Relaxed surfaces of YCoC2 (Amm2)

Miller indices refer to the conventional cell with roughly a = 3.6 Å, b = 4.5 Å, c = 6.0 Å. A slab's termination, or an adsorbate's site, needn't be the most stable one. Unless it was free, the lattice is the bulk crystal's, which may come from another functional.

A (100) slab (12 C, 6 Co and 6 Y atoms), relaxed in RPBE:
24
Lattice="4.5288 0 0 0 6.0187 0 0 0 26.1548" pbc="T T F"
Y 0 0.013 7.986
C 0.693 4.175 9.448
C 3.836 4.175 9.448
Co 2.264 5.331 9.411
C 1.577 1.19 9.453
C 2.952 1.19 9.453
Co 0 2.321 9.467
Y 2.264 3.026 11.157
Y 0 0.023 11.362
C 1.572 1.179 13.087
C 2.957 1.179 13.087
Co 0 2.321 13.087
C 0.693 4.189 13.068
C 3.836 4.189 13.068
Co 2.264 5.331 13.068
Y 2.264 3.032 14.793
Y 0 0.016 14.998
C 1.572 1.165 16.706
C 2.957 1.165 16.706
Co 0 2.321 16.744
C 0.687 4.199 16.702
C 3.841 4.199 16.702
Co 2.264 5.331 16.688
Y 2.264 3.023 18.168

A (100) slab with N added as an adsorbate (24 C, 12 Co, 1 N and 12 Y atoms), relaxed in RPBE with the first 34 atoms held:
49
Lattice="4.5288 6.0187 0 -4.5288 6.0187 0 0 0 26.1548" pbc="T T F"
Y 0 0.013 6.736
Y 0 6.032 6.736
Co 0 2.321 8.217
C -0.693 4.175 8.198
C 0.693 4.175 8.198
Co -2.264 5.331 8.161
Co 2.264 5.331 8.161
C -2.952 7.209 8.203
C -1.577 7.209 8.203
C 1.577 7.209 8.203
C 2.952 7.209 8.203
Co 0 8.34 8.217
C -0.693 10.193 8.198
C 0.693 10.193 8.198
Y -2.264 3.026 9.907
Y 2.264 3.026 9.907
Y 0 0.023 10.112
Y 0 6.042 10.112
Co 0 2.321 11.837
C -0.693 4.189 11.818
C 0.693 4.189 11.818
Co -2.264 5.331 11.818
Co 2.264 5.331 11.818
C -2.957 7.198 11.837
C -1.572 7.198 11.837
C 1.572 7.198 11.837
C 2.957 7.198 11.837
Co 0 8.34 11.837
C -0.693 10.207 11.818
C 0.693 10.207 11.818
Y -2.264 3.032 13.543
Y 2.264 3.032 13.543
Y 0 0.016 13.748
Y 0 6.035 13.748
C -0.681 4.209 15.359
C 0.681 4.209 15.359
Co -2.257 5.301 15.408
Co 2.257 5.301 15.408
C -2.929 7.182 15.374
C 2.929 7.182 15.374
Co 0 2.25 15.545
C -1.57 7.224 15.474
C 1.57 7.224 15.474
Co 0 8.334 15.526
C -0.686 10.206 15.476
C 0.686 10.206 15.476
Y -2.017 2.992 17.122
Y 2.017 2.992 17.122
N 0 2.492 17.61
